Relaxed surfaces of Zr4YSe10K6 (R3m)

Miller indices refer to the conventional cell with roughly a = 4.0 Å, c = 126.8 Å. A slab's termination, or an adsorbate's site, needn't be the most stable one. Unless it was free, the lattice is the bulk crystal's, which may come from another functional.

A (0001) slab (6 K, 10 Se, 1 Y and 4 Zr atoms), relaxed in r2SCAN+rVV10 with the first 15 atoms held:
21
Lattice="3.9601 0 0 -1.98 3.4295 0 0 0 53.6179" pbc="T T F"
Se 0 0 13.083
K 0 2.286 15.32
Se 1.98 1.143 17.553
Zr 0 0 19.103
Se 0 2.286 20.652
K 1.98 1.143 22.888
Se 0 0 25.122
Zr 0 2.286 26.672
Se 1.98 1.143 28.223
K 0 0 30.458
Se 0 2.286 32.694
Zr 1.98 1.143 34.244
Se 0 0 35.794
K 0 2.286 38.02
Se 1.98 1.143 40.283
K 0 0 7.785
Se 0 2.286 9.97
Zr 1.98 1.143 11.53
Y 0 0 41.932
Se 0 2.286 43.616
K 1.98 1.143 45.829
